Relaxed structures from a DFT study of these cases:
- an O vacancy near the interface of amorphous HfO2 on amorphous InGa3Zn2O8
- an O vacancy with added Cl near the interface of amorphous HfO2 on amorphous InGa3Zn2O8

They can include metastable forms and reference structures, such as a clean host or a free molecule. Learned potentials proposed many of the starting structures, and made any amorphous part.

A periodic cell (ClGa30Hf40In10O159Zn20, charge +1), relaxed in r2SCAN:
260
Lattice="11 0 0 0 11 0 0 0 25.96" pbc="T T T"
O 6.316 8.398 0.028
Ga 0.883 4.856 0.215
O 0.619 1.318 0.34
Ga 1.838 9.337 0.538
O 4.526 5.745 0.741
O 4.287 10.984 0.66
O 0.626 7.981 0.784
O 3.475 8.453 0.925
Zn 4.776 1.887 0.981
O 10.283 5.824 0.959
In 9.727 2.444 1.071
O 7.703 9.96 1.36
Zn 7.285 0.859 1.729
O 1.846 5.505 1.709
O 7.196 5.872 1.708
Zn 7.111 7.968 1.802
In 9.793 9.838 1.835
O 1.032 10.351 1.898
Ga 1.398 1.294 2.089
O 6.231 2.608 2.142
Zn 5.737 4.566 2.085
Ga 4.519 9.758 2.085
O 3.156 2.018 2.151
Ga 0.515 6.773 2.284
O 9.093 7.786 2.311
O 0.597 3.037 2.35
O 9.35 0.876 2.469
O 8.908 3.719 2.547
Ga 8.911 5.599 2.517
In 3.476 6.762 2.479
Zn 2.64 3.828 2.684
O 5.254 8.065 2.863
O 5.775 0.043 2.972
O 1.698 7.861 3.185
O 4.26 4.87 3.364
O 3.345 10.153 3.452
Zn 7.586 2.841 3.619
O 10.593 5.79 3.574
Zn 4.058 0.996 3.663
Ga 1.497 9.681 3.698
Ga 0.174 4.054 3.87
O 1.181 0.754 4.018
O 10.334 9.644 3.98
O 8.158 6.07 4.256
Ga 6.772 10.625 4.436
In 10.104 0.792 4.498
In 9.124 7.928 4.475
O 1.906 4.252 4.555
Ga 5.527 7.862 4.699
O 7.161 8.867 4.666
O 3.474 6.863 4.838
O 8.04 0.946 4.92
O 10.247 2.938 5.003
O 6.627 3.539 5.079
Ga 3.487 5.015 5.135
O 3.7 1.921 5.245
Ga 7.222 5.179 5.515
O 1.667 9.408 5.574
O 5.889 6.41 5.718
O 5.893 0.2 5.947
In 1.932 1.157 5.983
Ga 2.793 8.07 6.013
Zn 5.102 2.83 6.117
O 4.605 8.667 6.301
O 9.793 7.877 6.445
O 10.844 0.301 6.552
Ga 7.487 1.032 6.748
Zn 0.064 9.302 6.687
Ga 10.493 3.342 6.775
O 4.12 4.468 6.79
Ga 4.766 10.345 7.085
O 1.126 2.628 7.249
O 10.491 5.117 7.177
O 7.932 5.184 7.233
O 3.08 0.016 7.43
Zn 5.646 7.19 7.425
O 6.334 2.255 7.537
O 9.138 2.267 7.548
Ga 9.094 6.615 7.602
O 2.046 7.514 7.607
O 8.356 10.697 7.773
Zn 0.941 5.956 7.891
Ga 9.957 0.587 8.212
O 7.408 7.606 8.213
In 7.723 3.569 8.57
O 5.83 10.325 8.565
Ga 4.238 4.606 8.68
O 0.443 9.81 8.676
O 4.52 6.597 8.898
Ga 7.466 9.362 8.85
Ga 2.245 10.326 8.93
Zn 1.816 2.447 8.962
Zn 5.601 1.364 9.135
O 3.778 2.839 9.161
O 10.203 6.904 9.169
O 2.268 5.431 9.262
Ga 2.814 7.372 9.355
O 6.035 4.567 9.472
O 3.492 9.13 9.566
O 7.3 1.944 9.979
Ga 10.739 8.676 10.016
O 2.063 0.754 10.051
O 9.971 0.884 10.053
O 8.937 9.291 10.149
In 6.315 6.535 10.211
O 8.865 4.188 10.351
O 0.744 3.075 10.484
O 6.406 8.744 10.496
Ga 9.566 5.873 10.633
O 1.379 7.801 10.593
O 4.926 0.609 10.744
Ga 4.86 9.791 10.729
Ga 1.533 4.688 10.805
Ga 8.355 0.821 10.98
Zn 0.566 0.46 11.187
In 3.543 2.054 11.183
O 8.144 6.813 11.197
Zn 7.394 3.426 11.367
O 3.14 4.15 11.507
O 0.059 5.429 11.624
Ga 7.932 8.749 11.698
O 0.115 9.599 11.836
O 5.158 6.537 11.929
In 10.325 3.029 12.115
O 7.67 10.645 12.217
O 8.416 2.053 12.444
O 4.478 9.292 12.447
Ga 3.87 5.443 12.512
Ga 1.201 8.105 12.508
Cl 5.589 3.302 12.593
O 2.992 1.093 12.908
O 0.122 1.215 12.934
O 2.276 6.484 12.899
Zn 5.707 7.947 13.214
O 1.164 3.65 13.414
O 10.672 7.428 13.4
O 7.613 8.204 13.41
Zn 10.304 10.384 13.447
O 9.578 4.324 13.615
Zn 3.469 10.298 13.634
Hf 0.256 5.501 13.806
Hf 7.372 0.822 14.081
O 2.112 8.723 14.142
Hf 1.754 1.947 14.205
O 4.177 5.315 14.336
Zn 9.008 7.521 14.553
O 8.815 10.695 14.74
Hf 3.144 7.045 14.83
O 5.712 1.912 15.026
O 4.951 7.915 15.004
O 0.266 10.564 15.115
O 6.933 4.761 15.217
O 6.121 10.494 15.225
O 8.535 2.152 15.252
Hf 5.133 3.823 15.31
O 1.603 5.746 15.33
O 2.992 10.966 15.41
O 3.107 2.918 15.513
Hf 8.755 4.181 15.541
O 9.987 5.905 15.517
O 0.649 1.916 15.907
Hf 9.926 0.857 16.105
O 8.016 7.842 16.215
Hf 1.473 9.485 16.212
Hf 4.714 0.595 16.337
Hf 6.215 8.772 16.407
O 2.654 7.751 16.67
O 10.922 8.087 16.771
O 10.951 4.056 16.987
Hf 0.536 6.128 17.007
Hf 1.839 3.021 17.228
O 5.28 4.091 17.243
O 8.349 4.417 17.527
O 4.747 9.812 17.488
O 5.466 7.253 17.645
O 10.02 10.423 17.568
O 6.031 1.218 17.753
Hf 9.1 8.534 17.843
O 3.504 1.836 17.901
O 9.5 1.879 17.878
O 2.111 10.172 17.925
O 2.119 4.912 17.992
Hf 6.769 5.671 17.999
O 7.375 9.671 18.012
Hf 3.637 8.149 18.474
O 1.031 1.815 18.691
Hf 9.989 3.704 18.803
O 8.154 6.908 18.789
Hf 5.264 2.828 18.904
O 10.69 5.826 18.861
O 1.669 7.634 19.107
Hf 10.165 0.53 19.272
Hf 6.572 0.065 19.389
Hf 2.691 0.526 19.383
O 6.072 4.782 19.573
O 10.095 8.442 19.623
O 3.822 6.466 19.675
O 6.971 2.152 19.882
Hf 1.766 5.708 19.91
O 4.681 0.982 20.045
O 8.752 4.566 20.129
O 3.471 9.504 20.052
O 0.811 10.791 20.228
O 8.473 10.863 20.197
O 0.673 3.994 20.272
O 9.838 2.178 20.478
O 4.151 3.463 20.473
Hf 9.446 6.487 20.466
Hf 0.876 8.796 20.613
O 6.229 9.815 21.019
O 2.368 1.655 21.168
Hf 4.708 5.346 21.238
O 0.378 6.791 21.313
Hf 7.669 3.328 21.362
O 8.109 7.703 21.395
Hf 0.567 2.409 21.509
O 2.634 5.601 21.747
Hf 4.417 9.076 21.881
Hf 8.176 9.647 21.89
O 5.323 7.208 22.024
O 10.312 9.495 22.007
Hf 4.212 2.043 22.059
O 6.61 4.912 22.061
O 2.325 8.448 22.116
O 9.102 5.598 22.404
O 6.234 2.176 22.53
O 4.228 10.986 22.536
O 4.225 4.006 22.938
O 8.706 2.824 23.017
Hf 7.253 6.674 22.964
O 0.477 3.537 23.13
Hf 1.652 6.777 23.098
O 0.441 0.978 23.219
O 7.267 8.709 23.554
O 8.719 10.784 23.554
Hf 10.726 10.197 23.815
Hf 9.642 4.424 23.942
O 3.18 1.732 24.046
O 0.347 8.218 23.981
O 4.303 8.936 24.028
Hf 7.111 2.198 24.43
O 3.132 6.38 24.409
O 0.335 5.805 24.528
O 5.824 5.982 24.492
Hf 1.268 2.214 24.649
Hf 3.929 10.871 24.568
O 6.075 0.312 24.691
O 8.557 6.464 24.69
Hf 4.149 4.5 24.834
O 1.916 10.28 24.935
O 8.057 3.886 25.168
Hf 7.519 9.989 25.193
O 5.43 3.011 25.416
Hf 10.218 7.37 25.416
Hf 4.665 7.472 25.373
O 10.699 3.504 25.534
O 2.342 3.839 25.497
O 9.641 9.416 25.561
Zn 7.214 5.474 25.819
O 8.209 1.234 25.898

A periodic cell (ClGa30Hf40In10O159Zn20, charge +1), relaxed in r2SCAN:
260
Lattice="11 0 0 0 11 0 0 0 25.96" pbc="T T T"
O 6.294 8.406 0.017
Ga 0.871 4.856 0.196
O 0.618 1.322 0.35
Ga 1.823 9.347 0.538
O 4.518 5.745 0.734
O 4.274 10.983 0.657
O 0.572 8.024 0.803
O 10.277 5.83 0.947
O 3.457 8.454 0.916
Zn 4.771 1.885 0.972
In 9.735 2.433 1.072
O 7.704 9.96 1.339
Zn 7.283 0.853 1.713
O 1.837 5.503 1.69
O 7.184 5.866 1.703
Zn 7.096 7.966 1.786
In 9.795 9.823 1.822
O 1.039 10.358 1.914
Ga 1.403 1.287 2.099
O 6.226 2.606 2.13
Zn 5.724 4.565 2.077
Ga 4.505 9.756 2.081
O 3.157 2.017 2.155
Ga 0.512 6.774 2.272
O 9.066 7.782 2.308
O 0.597 3.026 2.357
O 9.348 0.865 2.464
O 8.909 3.719 2.534
Ga 8.907 5.602 2.503
In 3.47 6.755 2.469
Zn 2.635 3.829 2.681
O 5.236 8.061 2.857
O 5.772 0.04 2.965
O 1.707 7.852 3.167
O 4.25 4.873 3.365
O 3.348 10.148 3.466
Zn 7.581 2.843 3.598
O 10.594 5.791 3.559
Zn 4.058 0.995 3.664
Ga 1.507 9.662 3.714
Ga 0.172 4.057 3.863
O 1.183 0.743 4.038
O 10.33 9.633 3.976
O 8.169 6.057 4.251
Ga 6.762 10.617 4.431
In 10.101 0.789 4.49
In 9.099 7.93 4.466
O 1.903 4.239 4.557
Ga 5.487 7.858 4.698
O 7.133 8.857 4.667
O 8.034 0.936 4.914
O 3.456 6.858 4.862
O 10.242 2.947 5
O 6.625 3.537 5.06
Ga 3.474 5.013 5.146
O 3.702 1.913 5.252
Ga 7.219 5.175 5.498
O 1.655 9.347 5.589
O 5.88 6.396 5.697
O 5.89 0.186 5.952
In 1.931 1.162 5.992
Zn 5.097 2.848 6.103
Ga 2.772 8.018 6.084
O 4.593 8.645 6.325
O 9.771 7.875 6.434
O 10.837 0.299 6.543
Ga 7.479 1.035 6.737
Zn 0.035 9.3 6.665
Ga 10.499 3.358 6.766
O 4.11 4.467 6.81
Ga 4.755 10.332 7.081
O 7.925 5.189 7.225
O 1.117 2.625 7.259
O 10.511 5.109 7.254
Zn 5.666 7.171 7.409
O 3.065 10.989 7.42
O 6.339 2.28 7.513
O 9.145 2.265 7.53
Ga 9.101 6.613 7.595
O 2.064 7.451 7.691
O 8.342 10.706 7.773
Zn 0.919 5.921 8.128
Ga 9.956 0.584 8.203
O 7.409 7.612 8.204
In 7.755 3.564 8.547
O 5.798 10.355 8.583
Ga 4.24 4.593 8.713
O 0.419 9.806 8.655
Ga 7.452 9.369 8.839
O 4.55 6.557 8.878
Ga 2.228 10.284 8.913
Zn 1.779 2.5 8.978
Zn 5.541 1.41 9.092
O 3.774 2.821 9.144
O 10.209 6.897 9.174
Ga 2.858 7.347 9.437
O 2.306 5.423 9.478
O 6.062 4.52 9.56
O 3.499 9.126 9.593
O 7.285 1.904 9.926
O 2.038 0.723 10.014
O 9.966 0.931 10.043
Ga 10.731 8.693 10.014
O 8.94 9.297 10.124
In 6.289 6.548 10.233
O 8.898 4.117 10.356
O 6.417 8.774 10.478
O 0.927 3.034 10.637
Ga 9.556 5.834 10.607
O 1.355 7.828 10.6
Ga 4.884 9.851 10.703
O 4.962 0.688 10.769
Ga 8.345 0.807 10.963
Ga 1.664 4.655 11.108
O 8.142 6.801 11.149
Zn 0.553 0.503 11.195
In 3.448 1.994 11.152
Zn 7.185 3.356 11.237
O 3.389 4.067 11.608
O 0.004 5.355 11.643
Ga 7.944 8.742 11.674
O 4.931 6.797 11.793
O 0.097 9.632 11.836
In 10.198 3.082 12.046
O 7.733 10.616 12.211
O 8.286 2.058 12.418
Ga 3.982 5.479 12.543
Ga 1.162 8.097 12.488
O 4.536 9.465 12.452
O 2.241 6.407 12.842
O 2.908 1.077 12.903
O 0.043 1.309 12.915
Cl 6.353 4.413 12.925
Zn 5.662 8.07 13.187
O 1.245 3.749 13.324
O 10.628 7.413 13.367
O 7.575 8.162 13.362
Zn 10.278 10.426 13.425
Zn 3.41 10.305 13.647
O 9.623 4.233 13.741
Hf 0.21 5.507 13.824
Hf 7.376 0.867 14.057
Hf 1.706 2.041 14.138
O 2.083 8.709 14.076
O 4.157 5.355 14.386
Zn 8.963 7.527 14.531
O 8.809 10.721 14.728
Hf 3.103 7.072 14.815
O 5.683 1.994 14.853
O 4.904 7.968 14.974
O 0.276 10.591 15.079
O 6.107 10.553 15.221
O 8.492 2.172 15.28
Hf 5.133 3.87 15.324
O 1.565 5.773 15.333
O 3.132 2.894 15.482
O 9.933 5.947 15.543
O 3.001 10.887 15.452
Hf 8.816 4.179 15.705
O 6.944 4.933 15.702
O 0.636 1.96 15.85
Hf 9.921 0.863 16.084
O 7.984 7.915 16.165
Hf 1.435 9.501 16.225
Hf 4.696 0.654 16.281
Hf 6.176 8.81 16.397
O 2.649 7.785 16.647
O 10.907 8.079 16.764
O 10.883 4.062 16.944
Hf 0.506 6.131 17.023
Hf 1.838 3.01 17.201
O 5.113 4.068 17.256
O 4.743 9.869 17.511
O 10.035 10.407 17.52
O 5.453 7.273 17.62
O 6.017 1.256 17.696
O 8.389 4.325 17.684
Hf 9.07 8.525 17.811
O 3.47 1.818 17.876
O 9.51 1.855 17.867
Hf 6.758 5.626 17.863
O 2.058 10.16 17.941
O 2.075 4.887 17.975
O 7.364 9.68 17.987
Hf 3.631 8.149 18.459
O 1.015 1.835 18.661
O 8.167 6.859 18.705
Hf 5.24 2.827 18.898
Hf 10.026 3.667 18.851
O 10.701 5.788 18.883
O 1.659 7.611 19.079
Hf 10.139 0.49 19.249
Hf 6.53 0.058 19.34
Hf 2.677 0.523 19.366
O 6.091 4.742 19.508
O 3.816 6.45 19.638
O 10.083 8.438 19.591
O 6.953 2.12 19.861
Hf 1.759 5.689 19.909
O 4.658 0.978 20.014
O 3.44 9.495 20.041
O 8.824 4.536 20.219
O 0.791 10.796 20.224
O 8.441 10.845 20.157
O 0.705 3.965 20.307
O 9.849 2.133 20.461
O 4.131 3.465 20.467
Hf 9.426 6.492 20.454
Hf 0.871 8.79 20.58
O 6.197 9.82 20.983
O 2.362 1.632 21.158
Hf 4.714 5.353 21.196
Hf 7.624 3.318 21.328
O 0.37 6.79 21.294
O 8.059 7.706 21.345
Hf 0.557 2.363 21.514
O 2.644 5.622 21.735
Hf 4.4 9.08 21.869
Hf 8.145 9.647 21.854
O 6.607 4.927 22.026
O 5.298 7.213 22.003
O 10.285 9.478 21.98
Hf 4.194 2.047 22.056
O 2.304 8.457 22.102
O 9.101 5.681 22.445
O 6.213 2.175 22.524
O 4.225 10.99 22.53
O 4.22 4.011 22.923
O 8.693 2.834 22.972
Hf 7.237 6.689 22.957
O 0.464 3.515 23.127
Hf 1.642 6.785 23.083
O 0.432 0.964 23.221
O 7.228 8.722 23.52
O 8.696 10.783 23.524
Hf 10.698 10.185 23.788
Hf 9.641 4.413 23.905
O 3.169 1.733 24.034
O 0.344 8.22 23.973
O 4.283 8.936 24.017
Hf 7.102 2.207 24.416
O 3.109 6.381 24.408
O 0.32 5.805 24.512
O 5.802 5.986 24.474
Hf 3.919 10.87 24.561
O 6.067 0.318 24.692
Hf 1.258 2.206 24.652
O 8.509 6.535 24.717
Hf 4.139 4.502 24.816
O 1.91 10.289 24.936
O 8.037 3.915 25.111
Hf 7.507 9.985 25.172
O 5.421 3.014 25.406
Hf 10.204 7.367 25.401
Hf 4.644 7.473 25.364
O 10.681 3.505 25.525
O 2.331 3.836 25.483
O 9.624 9.422 25.532
Zn 7.199 5.487 25.808
O 8.206 1.256 25.885

A periodic cell (ClGa30Hf40In10O159Zn20, charge +1), relaxed in r2SCAN:
260
Lattice="11 0 0 0 11 0 0 0 25.96" pbc="T T T"
O 6.325 8.39 0.017
Ga 0.875 4.861 0.208
O 0.611 1.316 0.341
Ga 1.834 9.339 0.544
O 4.525 5.748 0.726
O 4.301 10.981 0.661
O 0.623 7.981 0.783
O 3.475 8.457 0.92
Zn 4.774 1.887 0.99
O 10.276 5.83 0.954
In 9.72 2.444 1.076
O 7.693 9.964 1.355
Zn 7.279 0.856 1.744
O 1.84 5.506 1.698
O 7.188 5.868 1.72
Zn 7.101 7.971 1.804
In 9.778 9.838 1.844
O 1.017 10.348 1.903
Ga 1.384 1.288 2.095
O 3.144 2.011 2.148
O 6.234 2.599 2.145
Zn 5.746 4.555 2.111
Ga 4.519 9.761 2.096
Ga 0.508 6.769 2.283
O 9.073 7.783 2.324
O 0.583 3.03 2.353
O 9.335 0.877 2.48
Ga 8.897 5.602 2.541
In 3.472 6.764 2.461
O 8.904 3.721 2.553
Zn 2.619 3.824 2.667
O 5.254 8.063 2.857
O 5.769 0.04 2.998
O 1.691 7.858 3.183
O 4.241 4.867 3.34
O 3.329 10.154 3.449
Zn 7.592 2.838 3.639
O 10.585 5.787 3.569
Zn 4.045 0.994 3.67
Ga 1.482 9.679 3.703
Ga 0.15 4.047 3.872
O 1.16 0.752 4.027
O 10.313 9.643 3.986
O 8.163 6.052 4.297
In 10.083 0.783 4.519
O 1.886 4.261 4.536
In 9.097 7.93 4.489
Ga 6.758 10.637 4.477
Ga 5.519 7.844 4.696
O 7.143 8.873 4.675
O 3.497 6.871 4.818
O 8.024 0.967 4.947
O 10.218 2.936 5.008
O 6.586 3.572 5.045
Ga 3.47 5.017 5.104
O 3.679 1.936 5.237
Ga 7.236 5.162 5.581
O 1.639 9.392 5.574
O 5.914 6.418 5.747
O 5.888 0.216 5.985
In 1.909 1.19 5.985
Ga 2.785 8.067 5.993
Zn 5.086 2.848 6.107
O 4.588 8.68 6.279
O 9.767 7.884 6.456
O 10.828 0.311 6.584
Zn 0.04 9.309 6.701
Ga 7.483 1.089 6.792
Ga 10.432 3.341 6.786
O 4.061 4.481 6.764
O 10.524 5.126 7.148
Ga 4.748 10.345 7.089
O 1.094 2.661 7.242
O 7.977 5.115 7.291
O 3.059 0.025 7.414
Zn 5.635 7.24 7.422
O 6.299 2.309 7.524
O 9.102 2.27 7.582
Ga 9.117 6.576 7.584
O 2.043 7.483 7.582
Zn 1.036 5.864 7.825
O 8.341 10.68 7.771
Ga 9.914 0.604 8.248
O 7.406 7.583 8.249
Ga 4.231 4.633 8.638
O 5.79 10.256 8.586
O 0.428 9.794 8.69
In 7.687 3.547 8.789
Ga 7.475 9.359 8.847
Zn 1.813 2.462 8.94
O 4.497 6.661 8.874
Ga 2.223 10.341 8.914
Zn 5.553 1.378 9.093
O 3.757 2.87 9.154
O 10.197 6.895 9.158
O 2.307 5.421 9.277
Ga 2.803 7.39 9.337
O 5.982 4.643 9.376
O 3.459 9.148 9.558
O 7.279 1.801 9.828
O 2.056 0.765 10.034
Ga 10.754 8.655 10.035
O 9.934 0.868 10.097
In 6.309 6.567 10.151
O 8.938 9.167 10.191
O 0.831 3.073 10.519
O 9.004 4.051 10.466
Ga 9.653 5.787 10.531
O 6.435 8.741 10.516
O 1.387 7.79 10.59
O 4.896 0.62 10.706
Ga 4.864 9.805 10.668
Ga 1.6 4.691 10.838
Ga 8.282 1.01 11.034
Zn 0.554 0.45 11.152
In 3.542 2.063 11.154
O 8.09 6.401 11.284
O 3.165 4.113 11.615
O 0.125 5.475 11.61
Ga 7.898 8.945 11.732
O 0.145 9.604 11.834
O 5.175 6.588 11.898
In 10.333 3 12.067
Zn 7.867 4.653 12.246
O 7.569 10.739 12.206
O 4.483 9.325 12.404
Cl 5.924 3.527 12.492
Ga 3.948 5.451 12.504
Ga 1.247 8.126 12.498
O 8.507 2.029 12.566
O 0.211 1.204 12.922
O 3.091 1.178 12.943
O 2.308 6.49 12.887
Zn 5.707 7.998 13.182
O 7.649 8.159 13.325
O 10.702 7.481 13.407
Zn 10.354 10.42 13.441
O 1.018 3.654 13.463
O 9.4 4.481 13.475
Zn 3.514 10.346 13.607
Hf 0.255 5.548 13.772
Hf 7.418 0.917 14.047
O 2.155 8.741 14.129
Hf 1.777 1.968 14.2
O 4.219 5.338 14.329
Zn 9.064 7.606 14.541
O 8.837 10.739 14.703
Hf 3.169 7.055 14.813
O 5.724 1.933 14.961
O 4.979 7.932 14.979
O 0.266 10.541 15.135
O 6.973 4.801 15.234
O 6.141 10.507 15.225
O 8.594 2.205 15.272
Hf 5.167 3.837 15.273
O 1.61 5.769 15.295
O 3.006 10.989 15.392
O 3.116 2.968 15.495
O 10.022 5.895 15.487
Hf 8.791 4.209 15.596
O 0.688 1.892 15.912
Hf 9.947 0.857 16.107
O 8.049 7.89 16.168
Hf 1.512 9.488 16.195
Hf 4.748 0.595 16.309
Hf 6.23 8.79 16.396
O 2.673 7.743 16.66
O 10.941 8.086 16.764
O 10.953 4.057 16.969
Hf 0.567 6.132 16.994
Hf 1.859 3.025 17.219
O 5.308 4.083 17.214
O 8.354 4.419 17.538
O 4.752 9.82 17.471
O 5.476 7.26 17.627
O 10.009 10.428 17.572
O 6.046 1.225 17.735
Hf 9.116 8.536 17.834
O 3.515 1.849 17.888
O 9.52 1.886 17.884
O 2.126 10.177 17.913
O 2.127 4.92 17.979
Hf 6.76 5.674 17.987
O 7.378 9.663 18.015
Hf 3.648 8.153 18.47
O 1.044 1.828 18.69
Hf 10.022 3.703 18.816
O 10.703 5.826 18.848
O 8.164 6.905 18.761
Hf 5.272 2.831 18.892
O 1.679 7.64 19.099
Hf 10.17 0.532 19.275
Hf 6.578 0.068 19.383
Hf 2.701 0.534 19.37
O 6.07 4.788 19.558
O 10.101 8.441 19.616
O 3.829 6.467 19.665
O 6.977 2.156 19.873
Hf 1.774 5.716 19.905
O 4.689 0.984 20.029
O 3.485 9.507 20.044
O 8.766 4.562 20.123
O 0.823 10.791 20.214
O 8.477 10.869 20.195
O 0.686 3.997 20.27
O 9.853 2.179 20.485
O 4.162 3.463 20.467
Hf 9.45 6.488 20.456
Hf 0.881 8.8 20.609
O 6.235 9.822 21.015
O 2.378 1.655 21.163
Hf 4.711 5.347 21.235
O 0.382 6.791 21.303
Hf 7.676 3.327 21.361
O 8.112 7.702 21.382
Hf 0.581 2.41 21.516
O 2.639 5.606 21.74
Hf 4.423 9.081 21.879
Hf 8.181 9.647 21.886
O 6.615 4.912 22.048
O 5.327 7.211 22.016
O 10.32 9.5 22
Hf 4.218 2.047 22.059
O 2.328 8.45 22.109
O 9.105 5.599 22.396
O 6.24 2.178 22.525
O 4.232 10.991 22.533
O 4.229 4.009 22.935
O 8.708 2.826 23.018
Hf 7.256 6.674 22.958
O 0.482 3.538 23.132
Hf 1.653 6.78 23.095
O 0.447 0.979 23.216
O 7.274 8.708 23.546
O 8.725 10.782 23.55
Hf 10.729 10.199 23.815
Hf 9.638 4.428 23.943
O 3.181 1.733 24.045
O 0.349 8.22 23.977
O 4.305 8.94 24.023
Hf 7.11 2.201 24.433
O 3.133 6.383 24.399
O 0.334 5.808 24.521
O 5.828 5.983 24.483
Hf 3.933 10.873 24.569
O 6.077 0.312 24.681
Hf 1.268 2.214 24.655
O 8.558 6.46 24.684
Hf 4.149 4.501 24.837
O 1.918 10.284 24.941
O 8.052 3.892 25.167
Hf 7.52 9.991 25.19
O 5.426 3.008 25.416
Hf 10.216 7.372 25.414
Hf 4.668 7.473 25.368
O 10.694 3.504 25.533
O 2.34 3.841 25.494
O 9.639 9.416 25.561
Zn 7.212 5.481 25.826
O 8.206 1.235 25.897
